Relaxed crystal structures

Bi5Ti2Ta15Nb2O54 (P1), relaxed in r2SCANh:
{"group": "P1", "cell": {"a": 16.062, "b": 7.54, "c": 8.264, "alpha": 89.75, "beta": 92.9, "gamma": 89.23}, "sites": [["Ti", "1a", 0.0212, 0.1023, 0.4322], ["Ti", "1a", 0.8506, 0.2531, 0.3047], ["Nb", "1a", 0.5002, 0.2491, 0.7025], ["Nb", "1a", 0.162, 0.2596, 0.7029], ["Bi", "1a", 0.6936, 0.0196, 0.4335], ["Bi", "1a", 0.318, 0.5346, 0.5616], ["Bi", "1a", 0.9868, 0.5324, 0.5587], ["Bi", "1a", 0.3541, 0.0276, 0.4447], ["Bi", "1a", 0.6545, 0.5329, 0.5624], ["Ta", "1a", 0.0078, 0.227, 0.9971], ["Ta", "1a", 0.9973, 0.7261, 0.0045], ["Ta", "1a", 0.6765, 0.2546, 0.0108], ["Ta", "1a", 0.6679, 0.7536, 0.0034], ["Ta", "1a", 0.3431, 0.2403, -0.0085], ["Ta", "1a", 0.3249, 0.7408, 0.0016], ["Ta", "1a", 0.1486, 0.7802, 0.6907], ["Ta", "1a", 0.8294, 0.2437, 0.7024], ["Ta", "1a", 0.8245, 0.7548, 0.6991], ["Ta", "1a", 0.184, 0.2688, 0.2944], ["Ta", "1a", 0.1685, 0.7643, 0.3015], ["Ta", "1a", 0.8451, 0.7404, 0.2999], ["Ta", "1a", 0.4889, 0.7602, 0.7019], ["Ta", "1a", 0.5135, 0.2621, 0.3051], ["Ta", "1a", 0.5066, 0.7494, 0.2973], ["O", "1a", 0.0321, 0.988, 0.983], ["O", "1a", 0.6982, 0.9931, 0.9866], ["O", "1a", 0.3035, 0.498, 0.0103], ["O", "1a", 0.9716, 0.4874, 0.0191], ["O", "1a", 0.3626, -0.0034, 0.9804], ["O", "1a", 0.6418, 0.4936, 0.0151], ["O", "1a", 0.1077, 0.0162, 0.6388], ["O", "1a", 0.7886, 0.9979, 0.6605], ["O", "1a", 0.2131, 0.5095, 0.338], ["O", "1a", 0.886, 0.4893, 0.3427], ["O", "1a", 0.4529, 0.0045, 0.6597], ["O", "1a", 0.5481, 0.5032, 0.3382], ["O", "1a", 0.1325, 0.0136, 0.3151], ["O", "1a", 0.8146, 0.9927, 0.3116], ["O", "1a", 0.1847, 0.5073, 0.6842], ["O", "1a", 0.8567, 0.4939, 0.687], ["O", "1a", 0.4787, 0.003, 0.3127], ["O", "1a", 0.5222, 0.5024, 0.6897], ["O", "1a", 0.0573, 0.2997, 0.7981], ["O", "1a", 0.0498, 0.6937, 0.7851], ["O", "1a", 0.7296, 0.296, 0.8008], ["O", "1a", 0.7171, 0.6898, 0.7831], ["O", "1a", 0.2847, 0.1946, 0.208], ["O", "1a", 0.2725, 0.8091, 0.201], ["O", "1a", 0.9635, 0.1729, 0.2359], ["O", "1a", 0.9462, 0.7921, 0.2038], ["O", "1a", 0.3909, 0.3024, 0.7896], ["O", "1a", 0.3823, 0.6957, 0.7837], ["O", "1a", 0.6196, 0.1936, 0.2156], ["O", "1a", 0.6109, 0.7995, 0.2039], ["O", "1a", 0.0834, 0.2987, 0.4553], ["O", "1a", 0.0861, 0.7153, 0.4683], ["O", "1a", 0.769, 0.2739, 0.4704], ["O", "1a", 0.7541, 0.7118, 0.469], ["O", "1a", 0.24, 0.2129, 0.5243], ["O", "1a", 0.2408, 0.7904, 0.5294], ["O", "1a", 0.931, 0.1823, 0.5379], ["O", "1a", 0.91, 0.7765, 0.5319], ["O", "1a", 0.4223, 0.2873, 0.4623], ["O", "1a", 0.4202, 0.7176, 0.4689], ["O", "1a", 0.5787, 0.2122, 0.53], ["O", "1a", 0.5769, 0.7788, 0.533], ["O", "1a", 0.1109, 0.3001, 0.1184], ["O", "1a", 0.1058, 0.6958, 0.1216], ["O", "1a", 0.781, 0.2881, 0.1333], ["O", "1a", 0.7724, 0.6916, 0.1253], ["O", "1a", 0.2308, 0.2014, 0.8726], ["O", "1a", 0.2239, 0.8074, 0.8659], ["O", "1a", 0.8988, 0.1939, 0.8821], ["O", "1a", 0.8933, 0.793, 0.8777], ["O", "1a", 0.4431, 0.298, 0.1215], ["O", "1a", 0.4343, 0.7034, 0.1244], ["O", "1a", 0.5684, 0.2006, 0.8768], ["O", "1a", 0.5601, 0.7966, 0.8779]]}
